Relaxed surfaces of Sc2TiO5 (Cmc21)

Miller indices refer to the conventional cell with roughly a = 3.8 Å, b = 10.1 Å, c = 10.2 Å. A slab's termination, or an adsorbate's site, needn't be the most stable one. Unless it was free, the lattice is the bulk crystal's, which may come from another functional.

A (110) slab (30 O, 12 Sc and 6 Ti atoms), relaxed in r2SCAN:
48
Lattice="5.4208 0 0 0 10.2383 0 0 0 24.3499" pbc="T T F"
O 1.471 0.041 7.517
O 1.285 6.507 7.511
O 2.106 3.047 7.861
Sc 2.3 8.376 7.972
Sc 2.764 5.067 8.103
O 3.839 6.971 8.216
Ti 2.731 1.268 8.333
O 3.644 9.725 8.539
O 4.527 1.837 8.673
O 4.659 4.658 8.658
Ti 0.026 6.381 8.881
Sc 0.031 0.022 9.042
Sc 0.522 3.186 9.25
O 0.905 8.28 9.401
O 1.58 5.047 9.652
O 1.692 1.348 9.832
O 5.165 6.492 10.978
O 5.282 10.219 11.101
O 0.517 3.119 11.355
Sc 0.867 8.337 11.478
Sc 1.392 5.118 11.677
Ti 1.389 1.255 11.85
O 2.365 6.988 11.955
O 2.161 9.777 12.082
O 3.231 4.658 12.268
O 3.027 1.869 12.395
Ti 4.004 6.374 12.5
Sc 4.001 10.237 12.673
Sc 4.526 3.218 12.872
O 4.876 8.238 12.995
O 0.11 5.1 13.249
O 0.228 1.373 13.372
O 3.701 6.468 14.517
O 3.812 10.167 14.698
O 4.488 3.161 14.949
Sc 4.871 8.305 15.1
Sc 5.362 5.141 15.308
Ti 5.366 1.262 15.469
O 0.866 6.956 15.677
O 0.733 9.777 15.692
O 1.749 4.606 15.811
Ti 2.662 6.387 16.017
O 1.554 1.852 16.134
Sc 2.628 10.186 16.247
Sc 3.093 3.257 16.378
O 3.287 8.166 16.489
O 4.108 1.388 16.839
O 3.921 5.161 16.833

A (100) slab (60 O, 24 Sc and 12 Ti atoms), relaxed in r2SCAN:
96
Lattice="10.1376 0 0 0 10.2383 0 0 0 24.5076" pbc="T T F"
O 0.398 3.354 7.125
O 9.74 8.473 7.125
O 7.341 5.095 7.348
O 2.797 10.214 7.348
Sc 8.663 0.053 7.482
Sc 1.846 1.9 7.545
O 7.993 2.085 7.489
O 3.055 3.701 7.497
Sc 1.475 5.173 7.482
Sc 8.292 7.019 7.545
O 2.144 7.204 7.489
O 7.082 8.82 7.497
Ti 8.764 3.873 7.672
Ti 1.373 8.992 7.672
O 0.411 0.529 7.753
O 9.726 5.648 7.753
O 5.612 0.46 9.236
Ti 3.702 3.858 9.222
O 4.526 5.58 9.236
Ti 6.435 8.977 9.222
Sc 7.035 1.921 9.342
O 5.466 3.257 9.284
Sc 6.469 5.109 9.289
Sc 3.102 7.04 9.342
O 4.672 8.376 9.284
Sc 3.669 10.228 9.289
O 8.121 0.044 9.37
O 2.703 1.94 9.36
O 2.016 5.163 9.37
O 7.434 7.06 9.36
O 8.301 3.767 9.452
O 1.836 8.886 9.452
O 3.074 0.023 11.263
Sc 1.968 1.887 11.3
O 7.809 1.977 11.293
O 0.378 3.233 11.311
O 3.175 3.733 11.263
Sc 1.39 5.107 11.312
O 7.063 5.143 11.263
Sc 8.169 7.007 11.3
O 2.328 7.096 11.293
O 9.76 8.353 11.311
O 6.962 8.853 11.263
Sc 8.747 10.226 11.312
O 0.547 0.443 11.4
Ti 8.793 3.85 11.413
O 9.591 5.562 11.4
Ti 1.345 8.969 11.413
O 5.616 0.443 13.107
Ti 3.724 3.85 13.095
O 4.522 5.562 13.107
Ti 6.413 8.969 13.095
O 8.143 0.023 13.244
Sc 7.037 1.887 13.207
O 2.741 1.977 13.215
O 5.447 3.233 13.197
O 8.244 3.733 13.245
O 1.994 5.143 13.244
Sc 6.459 5.107 13.195
Sc 3.101 7.007 13.207
O 7.397 7.096 13.215
O 4.691 8.353 13.197
O 1.893 8.853 13.245
Sc 3.678 10.226 13.195
O 3.052 0.044 15.138
O 7.772 1.94 15.147
O 3.232 3.767 15.056
O 7.085 5.163 15.138
O 2.365 7.06 15.147
O 6.905 8.886 15.056
Sc 1.967 1.921 15.166
O 0.397 3.257 15.223
Sc 1.4 5.109 15.218
Sc 8.171 7.04 15.166
O 9.741 8.376 15.223
Sc 8.738 10.228 15.218
O 0.543 0.46 15.271
Ti 8.771 3.858 15.286
O 9.595 5.58 15.271
Ti 1.366 8.977 15.286
O 5.48 0.529 16.754
Ti 3.696 3.873 16.835
O 4.657 5.648 16.754
Ti 6.442 8.992 16.835
Sc 3.594 0.053 17.026
Sc 6.915 1.9 16.962
O 2.924 2.085 17.019
O 8.124 3.701 17.01
Sc 6.544 5.173 17.026
Sc 3.223 7.019 16.962
O 7.213 7.204 17.019
O 2.014 8.82 17.01
O 2.272 5.095 17.16
O 7.866 10.214 17.16
O 5.466 3.354 17.383
O 4.671 8.473 17.383

A (110) slab (50 O, 20 Sc and 10 Ti atoms), relaxed in r2SCAN with the first 32 atoms held:
80
Lattice="5.4208 0 0 0 10.2383 0 0 0 31.5368" pbc="T T F"
O 3.047 1.868 12.308
O 3.208 4.66 12.369
Sc 3.997 0 12.668
Ti 3.958 6.375 12.653
Sc 4.538 3.204 12.873
O 4.867 8.242 12.998
O 0.26 1.364 13.306
O 0.127 5.076 13.256
O 3.77 6.483 14.637
O 3.904 10.195 14.688
O 4.584 3.122 14.946
Sc 4.913 8.323 15.07
Ti 0.072 1.255 15.29
Sc 0.033 5.119 15.275
O 0.983 6.987 15.635
O 0.822 9.779 15.574
O 1.685 1.868 15.901
O 1.846 4.66 15.962
Ti 2.596 6.375 16.247
Sc 2.635 0 16.262
Sc 3.176 3.204 16.466
O 3.504 8.242 16.591
O 4.185 5.076 16.849
O 4.319 1.364 16.9
O 2.408 6.483 18.23
O 2.541 10.195 18.281
O 3.222 3.122 18.539
Sc 3.551 8.323 18.664
Ti 4.131 1.255 18.884
Sc 4.092 5.119 18.869
O 5.042 6.987 19.229
O 4.881 9.779 19.168
O 1.444 0.027 7.498
O 1.257 6.497 7.535
O 2.086 3.042 7.841
Sc 2.273 8.356 7.968
Sc 2.743 5.069 8.106
Ti 2.713 1.261 8.288
O 3.813 6.964 8.252
O 3.628 9.721 8.487
O 4.504 1.829 8.656
O 4.636 4.653 8.677
Ti 5.419 6.373 8.93
Sc 0.006 0.008 9.024
Sc 0.5 3.181 9.239
O 0.891 8.273 9.407
O 1.573 5.036 9.66
O 1.674 1.337 9.796
O 5.156 6.481 11.022
O 5.274 10.201 11.083
O 0.511 3.116 11.337
Sc 0.844 8.312 11.478
Sc 1.387 5.121 11.677
Ti 1.417 1.238 11.766
O 2.348 6.988 12.039
O 2.163 9.769 12.059
O 0.32 1.869 19.498
O 0.505 4.65 19.478
Ti 1.251 6.357 19.771
Sc 1.281 0.002 19.86
Sc 1.824 3.193 20.059
O 2.157 8.235 20.2
O 2.933 1.362 20.515
O 2.815 5.081 20.454
O 0.994 6.456 21.741
O 1.095 10.155 21.877
O 1.777 3.153 22.129
Sc 2.168 8.301 22.298
Sc 2.662 5.127 22.513
Ti 2.67 1.254 22.607
O 3.584 6.948 22.88
O 3.453 9.772 22.86
O 4.461 4.602 23.049
Ti 5.376 6.38 23.249
O 4.276 1.845 23.285
Sc 5.345 10.189 23.431
Sc 0.396 3.237 23.569
O 0.582 8.161 23.696
O 1.412 1.378 24.002
O 1.224 5.146 24.039
